Relaxed structures from a DFT study of HCO adsorbed on Mo(110) precovered with 7.1 F per nm²

They can include metastable forms and reference structures, such as a clean host or a free molecule. Learned potentials proposed many of the starting structures, and made any amorphous part.

A slab (CF8HMo64O), relaxed in rev-vdW-DF2 with the first 32 atoms held:
75
Lattice="10.9074 0 0 -3.6358 10.2836 0 0 0 22.5" pbc="T T F"
Mo 0 0 6
Mo 2.727 0 6
Mo 5.454 0 6
Mo 8.181 0 6
Mo -0.909 2.571 6
Mo 1.818 2.571 6
Mo 4.545 2.571 6
Mo 7.272 2.571 6
Mo -1.818 5.142 6
Mo 0.909 5.142 6
Mo 3.636 5.142 6
Mo 6.363 5.142 6
Mo -2.727 7.713 6
Mo 0 7.713 6
Mo 2.727 7.713 6
Mo 5.454 7.713 6
Mo 0.909 1.285 8.226
Mo 3.636 1.285 8.226
Mo 6.363 1.285 8.226
Mo 9.089 1.285 8.226
Mo 0 3.856 8.226
Mo 2.727 3.856 8.226
Mo 5.454 3.856 8.226
Mo 8.181 3.856 8.226
Mo -0.909 6.427 8.226
Mo 1.818 6.427 8.226
Mo 4.545 6.427 8.226
Mo 7.272 6.427 8.226
Mo -1.818 8.998 8.226
Mo 0.909 8.998 8.226
Mo 3.636 8.998 8.226
Mo 6.363 8.998 8.226
Mo 6.381 5.18 10.412
Mo -0.92 10.26 10.445
Mo 8.181 0.005 10.461
Mo 1.83 2.542 10.467
Mo -0.89 2.564 10.461
Mo 4.531 2.575 10.489
Mo 7.28 2.576 10.474
Mo -1.793 5.139 10.458
Mo 0.936 5.13 10.495
Mo 3.656 5.133 10.505
Mo -2.718 7.723 10.47
Mo 0.015 7.698 10.461
Mo 2.745 7.702 10.468
Mo 5.467 7.711 10.455
Mo -3.63 10.269 10.46
Mo 1.837 10.272 10.462
Mo 0.816 1.259 12.627
Mo 6.283 1.297 12.609
Mo 8.162 3.896 12.586
Mo -0.942 6.459 12.589
Mo 4.525 6.452 12.639
Mo 0.854 9.013 12.595
Mo 6.271 9.007 12.58
Mo 3.744 1.224 12.664
Mo 9.191 1.179 12.677
Mo 0.148 3.704 12.686
Mo 2.697 3.793 12.709
Mo 5.685 3.864 12.712
Mo 7.389 6.322 12.654
Mo 1.883 6.4 12.661
Mo 3.73 8.905 12.667
Mo -1.634 8.975 12.712
F 7.551 0.536 14.131
F 9.341 3.109 14.124
F 0.233 5.557 14.088
F 7.454 8.071 14.05
F 2.091 8.282 14.145
F 1.573 0.148 14.237
C 4.989 2.473 14.167
O 3.564 2.575 14.219
F 3.056 5.463 14.159
F 5.769 5.675 14.154
H 5.38 2.174 15.154

A slab (CF8HMo64O), relaxed in rev-vdW-DF2 with the first 32 atoms held:
75
Lattice="10.9074 0 0 -3.6358 10.2836 0 0 0 22.5" pbc="T T F"
Mo 0 0 6
Mo 2.727 0 6
Mo 5.454 0 6
Mo 8.181 0 6
Mo -0.909 2.571 6
Mo 1.818 2.571 6
Mo 4.545 2.571 6
Mo 7.272 2.571 6
Mo -1.818 5.142 6
Mo 0.909 5.142 6
Mo 3.636 5.142 6
Mo 6.363 5.142 6
Mo -2.727 7.713 6
Mo 0 7.713 6
Mo 2.727 7.713 6
Mo 5.454 7.713 6
Mo 0.909 1.285 8.226
Mo 3.636 1.285 8.226
Mo 6.363 1.285 8.226
Mo 9.089 1.285 8.226
Mo 0 3.856 8.226
Mo 2.727 3.856 8.226
Mo 5.454 3.856 8.226
Mo 8.181 3.856 8.226
Mo -0.909 6.427 8.226
Mo 1.818 6.427 8.226
Mo 4.545 6.427 8.226
Mo 7.272 6.427 8.226
Mo -1.818 8.998 8.226
Mo 0.909 8.998 8.226
Mo 3.636 8.998 8.226
Mo 6.363 8.998 8.226
Mo 2.718 0.008 10.442
Mo 1.785 2.546 10.383
Mo 3.635 5.15 10.445
Mo -0.002 7.718 10.431
Mo 5.46 7.72 10.414
Mo 5.443 0.015 10.471
Mo 8.172 0.018 10.493
Mo 4.527 2.569 10.472
Mo 7.24 2.593 10.457
Mo 9.986 2.577 10.487
Mo 0.902 5.153 10.458
Mo 6.357 5.162 10.496
Mo 9.082 5.157 10.509
Mo -2.727 7.722 10.502
Mo 2.727 7.713 10.482
Mo 7.259 10.282 10.509
Mo 3.522 1.404 12.633
Mo 0.004 3.83 12.64
Mo 2.627 3.854 12.567
Mo 3.667 9.008 12.566
Mo 6.282 8.961 12.643
Mo 0.823 9.054 12.603
Mo 0.996 1.289 12.658
Mo 6.329 1.326 12.651
Mo 8.886 1.432 12.692
Mo 8.127 3.824 12.656
Mo 5.354 3.922 12.701
Mo -0.834 6.4 12.678
Mo 4.509 6.433 12.66
Mo 1.738 6.489 12.657
Mo 7.075 6.552 12.669
Mo -1.707 8.972 12.655
F -3.04 9.868 14.041
F -0.322 2.13 14.104
F -1.246 4.736 14.098
C 3.636 4.861 14.133
F -2.152 7.275 14.109
F 2.37 9.825 14.058
F 5.195 10.008 14.142
F 5.089 2.137 14.166
F 6.934 4.688 14.16
O 3.175 6.195 14.249
H 4.043 4.501 15.096

A slab (CF8HMo64O), relaxed in rev-vdW-DF2 with the first 32 atoms held:
75
Lattice="10.9074 0 0 -3.6358 10.2836 0 0 0 22.5" pbc="T T F"
Mo 0 0 6
Mo 2.727 0 6
Mo 5.454 0 6
Mo 8.181 0 6
Mo -0.909 2.571 6
Mo 1.818 2.571 6
Mo 4.545 2.571 6
Mo 7.272 2.571 6
Mo -1.818 5.142 6
Mo 0.909 5.142 6
Mo 3.636 5.142 6
Mo 6.363 5.142 6
Mo -2.727 7.713 6
Mo 0 7.713 6
Mo 2.727 7.713 6
Mo 5.454 7.713 6
Mo 0.909 1.285 8.226
Mo 3.636 1.285 8.226
Mo 6.363 1.285 8.226
Mo 9.089 1.285 8.226
Mo 0 3.856 8.226
Mo 2.727 3.856 8.226
Mo 5.454 3.856 8.226
Mo 8.181 3.856 8.226
Mo -0.909 6.427 8.226
Mo 1.818 6.427 8.226
Mo 4.545 6.427 8.226
Mo 7.272 6.427 8.226
Mo -1.818 8.998 8.226
Mo 0.909 8.998 8.226
Mo 3.636 8.998 8.226
Mo 6.363 8.998 8.226
Mo 3.659 5.124 10.445
Mo 6.369 5.159 10.426
Mo 0.009 -0.001 10.453
Mo 8.174 0 10.497
Mo 1.833 2.548 10.466
Mo -0.907 2.572 10.462
Mo 4.55 2.564 10.476
Mo 7.265 2.57 10.473
Mo -1.803 5.14 10.45
Mo 0.907 5.143 10.471
Mo -0.003 7.701 10.463
Mo 2.731 7.712 10.484
Mo 5.447 7.715 10.491
Mo 8.168 7.725 10.473
Mo -0.927 10.274 10.451
Mo 1.814 10.266 10.483
Mo 9.256 1.278 12.645
Mo 0.857 1.407 12.646
Mo 8.122 3.786 12.608
Mo 0.167 3.87 12.642
Mo 2.709 3.936 12.599
Mo 7.345 6.229 12.582
Mo -1.786 8.841 12.646
Mo 0.742 8.958 12.646
Mo 3.712 9.073 12.644
Mo 3.62 1.058 12.721
Mo 6.193 1.266 12.682
Mo 5.537 3.842 12.655
Mo -1.071 6.399 12.664
Mo 2.009 6.415 12.653
Mo 4.482 6.517 12.694
Mo 6.355 9.156 12.717
O 4.027 3.28 14.091
F 5.79 5.682 14.134
F 4.949 8.137 14.14
C 4.958 2.24 14.177
F 8.6 2.54 14.228
F -0.408 5.155 14.229
F 1.404 7.7 14.221
F 6.826 0.024 14.274
F 2.136 1.095 14.267
F -3.14 8.956 14.264
H 5.231 2.041 15.226

A slab (CF8HMo64O), relaxed in rev-vdW-DF2 with the first 32 atoms held:
75
Lattice="10.9074 0 0 -3.6358 10.2836 0 0 0 22.5" pbc="T T F"
Mo 0 0 6
Mo 2.727 0 6
Mo 5.454 0 6
Mo 8.181 0 6
Mo -0.909 2.571 6
Mo 1.818 2.571 6
Mo 4.545 2.571 6
Mo 7.272 2.571 6
Mo -1.818 5.142 6
Mo 0.909 5.142 6
Mo 3.636 5.142 6
Mo 6.363 5.142 6
Mo -2.727 7.713 6
Mo 0 7.713 6
Mo 2.727 7.713 6
Mo 5.454 7.713 6
Mo 0.909 1.285 8.226
Mo 3.636 1.285 8.226
Mo 6.363 1.285 8.226
Mo 9.089 1.285 8.226
Mo 0 3.856 8.226
Mo 2.727 3.856 8.226
Mo 5.454 3.856 8.226
Mo 8.181 3.856 8.226
Mo -0.909 6.427 8.226
Mo 1.818 6.427 8.226
Mo 4.545 6.427 8.226
Mo 7.272 6.427 8.226
Mo -1.818 8.998 8.226
Mo 0.909 8.998 8.226
Mo 3.636 8.998 8.226
Mo 6.363 8.998 8.226
Mo 6.376 5.157 10.435
Mo -0.939 10.24 10.42
Mo 8.168 0.013 10.477
Mo -0.895 2.562 10.48
Mo 1.827 2.553 10.504
Mo 4.538 2.574 10.474
Mo 7.289 2.561 10.467
Mo -1.794 5.138 10.459
Mo 0.929 5.122 10.474
Mo 3.671 5.133 10.466
Mo 0.002 7.701 10.454
Mo 2.732 7.713 10.457
Mo 5.468 7.713 10.458
Mo 8.173 7.695 10.465
Mo -3.633 10.272 10.463
Mo 1.814 10.276 10.481
Mo 0.875 1.313 12.645
Mo 6.338 1.443 12.648
Mo 8.165 3.96 12.577
Mo 1.902 6.281 12.6
Mo -0.937 6.489 12.598
Mo 4.472 6.535 12.639
Mo 0.926 9.02 12.635
Mo 6.29 9.102 12.591
Mo 3.702 1.089 12.687
Mo 9.159 1.158 12.701
Mo 0.043 3.808 12.678
Mo 2.78 3.844 12.696
Mo 5.525 3.801 12.659
Mo 7.337 6.283 12.694
Mo 3.698 8.845 12.68
Mo -1.667 8.933 12.653
F 7.579 8.271 14.036
F 2.025 0.36 14.14
F 9.38 3.223 14.122
F 0.32 5.702 14.104
F 7.672 1.023 14.223
C 4.741 2.206 14.169
F 1.301 2.997 14.177
O 4.207 3.526 14.232
F 5.804 6.15 14.209
F 2.279 8.971 14.257
H 5.129 1.905 15.157

A slab (F8Mo64), relaxed in rev-vdW-DF2 with the first 32 atoms held:
72
Lattice="10.9074 0 0 -3.6358 10.2836 0 0 0 22.5" pbc="T T F"
Mo 0 0 6
Mo 2.727 0 6
Mo 5.454 0 6
Mo 8.181 0 6
Mo -0.909 2.571 6
Mo 1.818 2.571 6
Mo 4.545 2.571 6
Mo 7.272 2.571 6
Mo -1.818 5.142 6
Mo 0.909 5.142 6
Mo 3.636 5.142 6
Mo 6.363 5.142 6
Mo -2.727 7.713 6
Mo 0 7.713 6
Mo 2.727 7.713 6
Mo 5.454 7.713 6
Mo 0.909 1.285 8.226
Mo 3.636 1.285 8.226
Mo 6.363 1.285 8.226
Mo 9.089 1.285 8.226
Mo 0 3.856 8.226
Mo 2.727 3.856 8.226
Mo 5.454 3.856 8.226
Mo 8.181 3.856 8.226
Mo -0.909 6.427 8.226
Mo 1.818 6.427 8.226
Mo 4.545 6.427 8.226
Mo 7.272 6.427 8.226
Mo -1.818 8.998 8.226
Mo 0.909 8.998 8.226
Mo 3.636 8.998 8.226
Mo 6.363 8.998 8.226
Mo 1.822 2.569 10.448
Mo 4.547 2.554 10.438
Mo -1.81 5.14 10.445
Mo 3.642 5.133 10.434
Mo 2.724 0.007 10.462
Mo 7.269 2.56 10.48
Mo 9.995 2.568 10.456
Mo 6.363 5.135 10.457
Mo 0.906 5.151 10.475
Mo 0.005 7.711 10.473
Mo 2.734 7.718 10.5
Mo 5.452 7.707 10.494
Mo 8.169 7.726 10.475
Mo -3.618 10.282 10.453
Mo 1.823 10.281 10.49
Mo 4.547 10.278 10.502
Mo 2.759 3.934 12.538
Mo 0.88 1.452 12.633
Mo 5.477 3.82 12.6
Mo 8.143 3.767 12.617
Mo 0.117 3.892 12.621
Mo 7.358 6.219 12.59
Mo -1.77 8.86 12.649
Mo 3.731 9.055 12.641
Mo 3.686 1.175 12.676
Mo 6.175 1.31 12.675
Mo 9.289 1.266 12.651
Mo -1.065 6.411 12.651
Mo 1.996 6.424 12.671
Mo 4.447 6.48 12.709
Mo 0.737 8.987 12.66
Mo 6.36 9.15 12.724
F 5.757 5.566 14.108
F 4.974 8.114 14.143
F 6.812 0.063 14.237
F 2.262 1.319 14.238
F 8.578 2.48 14.235
F -0.298 5.249 14.22
F 1.413 7.737 14.226
F -3.118 8.981 14.268
